Relaxed point defects in MgGeN2 (Pna21)

Each is one defect in a periodic cell, named by the atoms that it adds and removes. Nearby atoms may have rearranged, and its site needn't be the most stable one. Unless it was free, the lattice is the bulk crystal's, which may come from another functional.

C in place of one N atom (CGe16Mg16N31, charge +1, atomic moments summing to 1.2 μB), relaxed in r2SCAN+rVV10:
64
Lattice="-5.4865 -6.5966 5.1599 5.4865 -6.5966 5.1599 -5.4865 6.5966 5.1599" pbc="T T T"
Mg -0.526 -0.908 2.586
N -0.329 -4.009 4.472
N -3.083 0.719 4.472
N -0.536 -0.922 4.65
N -3.278 -2.361 4.652
Mg -5.025 -5.792 4.978
Mg 0.462 -5.781 5.144
Mg -2.266 -4.105 5.144
Mg 3.185 -4.106 5.141
Mg -5.024 0.814 5.149
Ge -5.073 -2.463 5.173
Ge 0.414 -2.463 5.182
Ge -2.34 -0.824 5.189
Mg -2.306 2.483 5.162
Ge -5.067 4.123 5.19
N -5.153 -2.585 7.045
N 0.319 -2.568 7.046
N -2.351 -7.349 7.053
N 3.065 -7.305 7.051
N -2.418 -0.723 7.054
N -5.138 4.006 7.053
N 0.527 -5.664 7.226
N -2.183 -4.233 7.225
N 3.2 -4.201 7.228
N -4.944 0.938 7.227
N -7.681 2.365 7.229
N -2.205 2.355 7.233
C -4.913 -5.578 7.278
Mg -3.196 -9.089 7.73
Mg 2.279 -9.092 7.73
Mg -0.427 -7.426 7.734
Mg -3.204 -2.497 7.727
Mg -5.945 -0.799 7.724
Mg -0.482 -0.818 7.717
Ge -3.032 -5.798 7.777
Ge 2.309 -5.761 7.771
Ge -0.39 -4.124 7.766
Ge -6.021 -4.044 7.786
Ge -3.154 0.827 7.768
Ge -5.889 2.459 7.77
N -0.351 -10.601 9.637
N -3.067 -5.882 9.642
N -5.843 -4.012 9.644
N -0.327 -4.013 9.631
N -8.542 0.717 9.641
N -3.079 0.717 9.633
N -3.284 -8.95 9.805
N -0.535 -7.531 9.817
N -8.767 -2.353 9.814
N -3.277 -2.368 9.807
N -6.013 -0.944 9.796
N -0.544 -0.944 9.825
Mg -5.018 -5.778 10.332
Mg -2.267 -4.104 10.31
Ge -5.065 -2.461 10.348
Ge -7.799 -0.839 10.345
Ge -2.347 -0.829 10.343
Ge -2.327 -7.441 10.356
N -2.4 -7.313 12.218
N -5.136 -2.592 12.209
N -4.945 -5.665 12.425
Mg -3.244 -9.049 12.896
Ge -3.135 -5.761 12.926
Ge -5.903 -4.125 12.922

C in place of one N atom (CGe16Mg16N31, charge +3), loosely relaxed in r2SCAN+rVV10:
64
Lattice="-5.4865 -6.5966 5.1599 5.4865 -6.5966 5.1599 -5.4865 6.5966 5.1599" pbc="T T T"
Mg -0.498 -0.958 2.621
N -0.29 -4.009 4.49
N -3.084 0.724 4.491
N -3.221 -2.351 4.634
Mg -4.972 -5.812 4.711
N -0.487 -0.898 4.656
Mg 3.179 -4.075 4.78
Mg 0.465 -5.806 5.115
Mg -2.223 -4.098 5.164
Ge -4.999 -2.468 5.203
Ge 0.438 -2.462 5.19
Ge -2.284 -0.833 5.192
Mg -5.038 0.807 5.223
Mg -2.219 2.479 5.167
Ge -5.042 4.099 5.207
N -2.352 -0.678 7.036
N -2.48 -7.29 7.063
N 3.112 -7.319 7.069
C -6.931 -4.516 7.08
N 2.911 -4.165 7.11
N -4.999 -2.611 7.084
N 0.318 -2.569 7.053
N -5.137 3.984 7.057
N 0.443 -5.728 7.211
N -2.155 -4.208 7.244
N -7.638 2.356 7.229
N -4.934 0.903 7.274
N -2.183 2.377 7.294
Mg -3.229 -9.063 7.706
Mg 2.31 -9.142 7.726
Mg -3.055 -2.413 7.75
Mg -0.471 -0.833 7.744
Mg -0.544 -7.477 7.757
Ge -3.045 -5.722 7.84
Ge -0.377 -4.122 7.784
Mg -5.906 -0.877 7.763
Ge -3.145 0.816 7.765
Ge -5.86 2.442 7.794
Ge 2.078 -6.074 7.881
Ge -5.149 -4.269 7.898
N -0.287 -4.032 9.635
N -8.471 0.726 9.648
N -3.063 0.691 9.635
N -0.302 -10.591 9.668
N -3.024 -5.881 9.688
N -5.717 -4.08 9.66
N -3.271 -8.92 9.795
N -0.491 -7.558 9.844
N -8.728 -2.377 9.835
N -3.239 -2.37 9.828
N -6.006 -0.978 9.836
N -0.508 -0.95 9.868
Mg -2.219 -4.102 10.329
Ge -2.314 -0.834 10.346
Ge -2.282 -7.447 10.372
Ge -5.027 -2.467 10.366
Ge -7.789 -0.835 10.359
Mg -4.943 -5.825 10.461
N -2.351 -7.324 12.229
N -5.121 -2.575 12.225
N -4.903 -5.687 12.55
Ge -3.048 -5.76 12.938
Ge -5.859 -4.111 12.934
Mg -3.315 -8.913 12.956

C in place of one N atom (CGe16Mg16N31, charge +2, atomic moments summing to 0.6 μB), loosely relaxed in r2SCAN+rVV10:
64
Lattice="-5.4865 -6.5966 5.1599 5.4865 -6.5966 5.1599 -5.4865 6.5966 5.1599" pbc="T T T"
Mg -0.565 -0.915 2.562
N -0.292 -4.001 4.485
N -3.087 0.724 4.465
N -0.487 -0.898 4.622
N -3.226 -2.349 4.652
Mg -5.029 -5.786 4.882
Mg 3.187 -4.099 4.898
Mg 0.46 -5.793 5.133
Mg -2.228 -4.098 5.163
Ge 0.444 -2.453 5.188
Ge -5.009 -2.437 5.207
Ge -2.285 -0.817 5.175
Mg -5.028 0.816 5.196
Mg -2.225 2.477 5.153
Ge -5.038 4.107 5.201
C -6.726 -4.93 6.966
N -2.306 -0.657 7.028
N 3.008 -7.404 7.063
N -2.511 -7.259 7.073
N 0.393 -2.579 7.057
N -4.992 -2.529 7.081
N -5.144 4.007 7.058
N 0.424 -5.716 7.219
N 3.124 -4.394 7.168
N -2.135 -4.177 7.236
N -7.653 2.345 7.246
N -4.927 0.923 7.258
N -2.193 2.387 7.279
Mg -3.231 -9.05 7.732
Mg -3.044 -2.388 7.73
Mg 2.264 -9.164 7.754
Mg -0.56 -7.443 7.753
Ge 2.115 -5.998 7.813
Ge -3.098 -5.66 7.839
Ge -0.371 -4.112 7.78
Mg -5.911 -0.834 7.774
Mg -0.412 -0.832 7.756
Ge -3.133 0.825 7.761
Ge -5.866 2.457 7.787
Ge -5.172 -4.179 7.888
N -0.297 -4.019 9.638
N -3.072 0.685 9.63
N -0.307 -10.568 9.665
N -3.027 -5.872 9.695
N -5.736 -4.045 9.658
N -8.529 0.731 9.665
N -3.252 -8.934 9.825
N -0.501 -7.536 9.835
N -8.73 -2.374 9.823
N -3.262 -2.376 9.804
N -6.023 -0.953 9.847
N -0.521 -0.948 9.872
Mg -2.231 -4.097 10.337
Ge -2.284 -7.429 10.381
Mg -4.957 -5.804 10.425
Ge -5.044 -2.453 10.378
Ge -2.337 -0.851 10.352
Ge -7.814 -0.825 10.37
N -2.36 -7.33 12.245
N -5.156 -2.565 12.235
N -4.915 -5.668 12.501
Mg -3.18 -9.057 12.911
Ge -5.877 -4.114 12.936
Ge -3.087 -5.773 12.952

C in place of one N atom (CGe40Mg40N79, charge -1), relaxed in r2SCAN+rVV10:
160
Lattice="0 13.1933 0 5.4865 6.5966 -10.3198 -10.973 6.5966 -5.1599" pbc="T T T"
N -2.349 12.473 -13.578
N -5.177 17.243 -13.579
N -2.403 19.068 -13.584
N -5.152 23.789 -13.59
C -4.968 14.097 -13.394
N -2.169 15.561 -13.393
N -4.945 20.722 -13.408
N -2.206 22.155 -13.408
Mg -3.205 10.733 -12.916
Mg -5.976 12.349 -12.895
Mg -0.44 12.379 -12.904
Ge -3.174 14.02 -12.88
Ge -5.891 15.637 -12.88
Ge -0.396 15.669 -12.872
Mg -3.225 17.285 -12.916
Mg -5.957 18.984 -12.901
Mg -0.46 18.97 -12.91
Ge -3.149 20.617 -12.875
Ge -5.893 22.251 -12.875
Ge -0.409 22.258 -12.874
N -0.332 9.175 -11.004
N -3.024 13.91 -10.985
N 2.41 13.91 -11.004
N -5.852 15.821 -10.986
N -0.32 15.781 -11.001
N -3.076 20.509 -11.005
N 2.409 20.508 -11.009
N -5.822 22.365 -11.006
N -3.279 10.831 -10.825
N 2.214 10.827 -10.83
N -6.039 12.23 -10.803
N -0.519 12.247 -10.821
N -3.284 17.433 -10.826
N 2.207 17.429 -10.832
N -6.027 18.876 -10.82
N -0.536 18.856 -10.826
Mg -5.016 14.017 -10.438
Mg -2.277 9.084 -10.335
Mg 3.219 9.077 -10.307
Ge -5.075 10.718 -10.287
Ge 0.42 10.72 -10.29
Ge -7.826 12.357 -10.287
Ge -2.32 12.365 -10.29
Ge 3.158 12.362 -10.295
Mg 0.462 14.007 -10.333
Mg -7.773 15.681 -10.336
Mg -2.272 15.681 -10.342
Mg 3.211 15.68 -10.333
Ge -5.086 17.334 -10.289
Ge 0.416 17.325 -10.293
Ge -7.822 18.967 -10.295
Ge -2.335 18.958 -10.295
Ge 3.159 18.96 -10.295
Mg -5.018 20.608 -10.326
Mg 0.47 20.603 -10.325
Mg -7.765 22.274 -10.334
N 3.048 5.87 -8.432
N -5.142 10.604 -8.417
N 0.335 10.611 -8.422
N -7.901 12.472 -8.418
N -2.401 12.472 -8.417
N 3.074 12.484 -8.426
N -5.147 17.218 -8.416
N 0.333 17.207 -8.424
N -7.892 19.072 -8.43
N -2.403 19.076 -8.425
N -7.688 8.959 -8.256
N -4.951 14.133 -8.293
N -2.209 15.557 -8.252
N -4.947 7.534 -8.244
N 0.534 7.532 -8.244
N -2.205 8.958 -8.25
N 3.246 8.986 -8.232
N 0.533 14.13 -8.249
N -7.695 15.556 -8.246
N 3.28 15.556 -8.25
Mg -3.202 10.707 -7.753
Mg -5.945 12.384 -7.774
Mg -0.463 12.378 -7.753
Mg -3.207 17.308 -7.757
Mg 2.272 17.303 -7.751
Mg -0.458 18.978 -7.754
Ge -3.151 7.427 -7.713
Ge 2.341 7.437 -7.717
Ge -5.897 9.064 -7.705
Ge -0.408 9.062 -7.714
Mg -8.694 10.702 -7.743
Mg 2.279 10.717 -7.745
Ge -8.637 14.023 -7.711
Ge -3.164 14.022 -7.734
Ge 2.328 14.028 -7.716
Ge -5.891 15.66 -7.73
Ge -0.417 15.661 -7.718
Mg -8.689 17.309 -7.746
Mg -5.951 18.979 -7.75
Ge -8.634 20.618 -7.716
N -8.555 7.306 -5.86
N -3.091 13.907 -5.86
N -5.822 15.773 -5.854
N -0.345 15.777 -5.85
N -3.081 7.313 -5.843
N 2.404 7.306 -5.843
N -5.832 9.178 -5.838
N -0.337 9.181 -5.845
N -8.566 13.907 -5.842
N 2.399 13.915 -5.849
N 2.199 4.229 -5.671
N -0.539 5.662 -5.673
N -8.771 10.826 -5.664
N -3.279 10.827 -5.674
N 2.199 10.842 -5.668
N -6.025 12.254 -5.679
N -0.54 12.26 -5.67
N -8.768 17.431 -5.666
N -3.277 17.429 -5.674
N -6.019 18.851 -5.675
Mg -10.515 7.398 -5.177
Mg -5.028 7.409 -5.166
Mg 0.465 7.411 -5.175
Mg -2.28 9.08 -5.17
Mg -10.509 14.002 -5.169
Mg -5.03 14.005 -5.175
Mg 0.46 14.012 -5.175
Mg -7.767 15.681 -5.174
Mg -2.289 15.673 -5.183
Ge 0.407 4.128 -5.138
Ge -2.333 5.765 -5.135
Mg -7.781 9.067 -5.142
Ge -10.571 10.723 -5.118
Ge -5.076 10.725 -5.135
Ge 0.409 10.729 -5.133
Ge -7.821 12.355 -5.135
Ge -2.34 12.365 -5.145
Ge -10.566 17.326 -5.136
Ge -5.075 17.321 -5.141
Ge -7.814 18.963 -5.117
N -5.134 4.006 -3.27
N 0.34 4.017 -3.274
N -2.399 5.88 -3.266
N -5.126 10.62 -3.267
N 0.342 10.609 -3.267
N -2.406 12.483 -3.278
N -4.931 7.536 -3.086
N 0.542 7.533 -3.092
N -2.197 8.96 -3.09
N -4.949 14.127 -3.091
N 0.542 14.134 -3.097
N -2.204 15.551 -3.105
Ge -0.41 2.473 -2.559
Mg -3.194 4.107 -2.591
Mg -0.456 5.781 -2.592
Ge -3.144 7.429 -2.552
Ge -0.403 9.064 -2.552
Mg -3.192 10.714 -2.592
Mg -0.461 12.381 -2.611
Ge -3.151 14.025 -2.556
N -0.342 2.59 -0.703
N -0.331 9.173 -0.687
N -0.552 12.233 -0.552
N -0.538 5.663 -0.517

C in place of one N atom (CGe40Mg40N79, atomic moments summing to 0.6 μB), relaxed in r2SCAN+rVV10:
160
Lattice="0 13.1933 0 5.4865 6.5966 -10.3198 -10.973 6.5966 -5.1599" pbc="T T T"
N -2.352 12.471 -13.57
N -5.161 17.238 -13.576
N -2.404 19.07 -13.579
N -5.143 23.782 -13.591
C -4.945 14.143 -13.382
N -2.166 15.57 -13.407
N -4.946 20.721 -13.404
N -2.205 22.152 -13.404
Mg -3.198 10.72 -12.911
Mg -6 12.313 -12.944
Mg -0.429 12.375 -12.9
Ge -3.099 14.031 -12.868
Ge -0.385 15.67 -12.869
Mg -3.21 17.298 -12.906
Mg -5.958 18.99 -12.897
Mg -0.46 18.974 -12.906
Ge -3.15 20.618 -12.869
Ge -5.897 22.248 -12.871
Ge -0.409 22.259 -12.869
Ge -5.932 15.703 -12.849
N -0.338 9.181 -11.001
N -3.067 13.91 -10.991
N 2.407 13.909 -11
N -5.853 15.8 -10.975
N -0.335 15.775 -11
N -3.081 20.506 -11.001
N 2.404 20.507 -11.001
N -5.825 22.377 -11.003
N -3.28 10.835 -10.827
N 2.203 10.833 -10.824
N -6.026 12.265 -10.847
N -0.533 12.259 -10.82
N -3.288 17.428 -10.822
N 2.195 17.419 -10.827
N -6.029 18.865 -10.817
N -0.541 18.853 -10.824
Mg -2.282 9.082 -10.329
Mg 3.197 9.083 -10.311
Ge -5.076 10.732 -10.298
Ge 0.408 10.726 -10.286
Ge -7.823 12.367 -10.295
Ge -2.328 12.362 -10.285
Ge 3.151 12.363 -10.288
Mg -5.025 14.022 -10.339
Mg 0.463 14.01 -10.323
Mg -7.788 15.683 -10.318
Mg -2.278 15.683 -10.325
Mg 3.207 15.676 -10.327
Ge -5.083 17.334 -10.278
Ge 0.404 17.32 -10.286
Ge -7.824 18.966 -10.284
Ge -2.337 18.959 -10.29
Ge 3.134 18.952 -10.297
Mg -5.022 20.611 -10.324
Mg 0.457 20.605 -10.325
Mg -7.767 22.278 -10.324
N 3.042 5.876 -8.43
N -5.153 10.617 -8.429
N 0.323 10.618 -8.419
N -7.889 12.478 -8.426
N -2.409 12.478 -8.417
N 3.075 12.485 -8.419
N -5.149 17.214 -8.411
N 0.325 17.206 -8.418
N -7.892 19.077 -8.416
N -2.409 19.076 -8.422
N -4.953 14.133 -8.252
N -4.95 7.538 -8.244
N 0.529 7.536 -8.243
N -7.693 8.959 -8.241
N -2.211 8.961 -8.247
N 3.239 8.992 -8.23
N 0.533 14.131 -8.241
N -7.697 15.557 -8.238
N -2.21 15.556 -8.243
N 3.278 15.557 -8.243
Mg -3.21 10.71 -7.751
Ge -3.154 7.428 -7.71
Ge 2.325 7.439 -7.711
Ge -5.895 9.07 -7.711
Ge -0.417 9.068 -7.711
Mg -8.69 10.712 -7.744
Mg 2.258 10.729 -7.738
Mg -5.948 12.384 -7.748
Mg -0.47 12.384 -7.742
Ge -8.638 14.022 -7.709
Ge -3.159 14.025 -7.712
Ge 2.326 14.029 -7.705
Ge -5.899 15.665 -7.71
Ge -0.417 15.66 -7.704
Mg -8.691 17.31 -7.742
Mg -3.205 17.308 -7.745
Mg 2.262 17.3 -7.745
Mg -5.948 18.981 -7.744
Mg -0.465 18.978 -7.748
Ge -8.636 20.621 -7.703
N -8.569 7.308 -5.83
N -3.08 7.313 -5.842
N 2.401 7.314 -5.843
N -5.823 9.181 -5.843
N -0.34 9.182 -5.842
N -8.567 13.905 -5.84
N -3.087 13.911 -5.843
N 2.401 13.916 -5.836
N -5.825 15.776 -5.841
N -0.341 15.775 -5.836
N 2.203 4.235 -5.663
N -0.539 5.659 -5.665
N -8.773 10.829 -5.661
N -3.282 10.831 -5.671
N 2.198 10.842 -5.659
N -6.026 12.256 -5.666
N -0.541 12.261 -5.657
N -8.766 17.431 -5.66
N -3.279 17.428 -5.665
N -6.02 18.854 -5.668
Mg -10.543 7.356 -5.254
Mg -5.023 7.412 -5.166
Mg 0.458 7.411 -5.17
Mg -7.766 9.081 -5.163
Mg -2.283 9.082 -5.168
Mg -10.509 13.998 -5.166
Mg -5.029 14.008 -5.166
Mg 0.46 14.01 -5.157
Mg -7.768 15.676 -5.167
Mg -2.285 15.677 -5.166
Ge 0.407 4.129 -5.127
Ge -2.334 5.766 -5.13
Ge -10.569 10.727 -5.123
Ge -5.075 10.727 -5.13
Ge 0.405 10.727 -5.128
Ge -7.82 12.359 -5.126
Ge -2.341 12.364 -5.134
Ge -10.563 17.308 -5.138
Ge -5.074 17.322 -5.131
Ge -7.81 18.957 -5.114
N -5.136 4.007 -3.263
N 0.34 4.011 -3.257
N -2.402 5.879 -3.261
N -5.131 10.619 -3.263
N 0.342 10.603 -3.261
N -2.411 12.481 -3.267
N -4.933 7.537 -3.086
N 0.542 7.527 -3.088
N -2.199 8.958 -3.087
N -4.95 14.129 -3.083
N 0.536 14.124 -3.066
N -2.203 15.554 -3.084
Mg -3.199 4.111 -2.585
Mg -0.46 5.781 -2.589
Ge -0.406 9.057 -2.551
Mg -3.195 10.71 -2.588
Mg -0.472 12.364 -2.608
Ge -0.412 2.47 -2.544
Ge -3.144 7.427 -2.549
Ge -3.155 14.025 -2.55
N -0.342 2.577 -0.67
N -0.335 9.165 -0.684
N -0.542 5.657 -0.51
N -0.566 12.216 -0.535
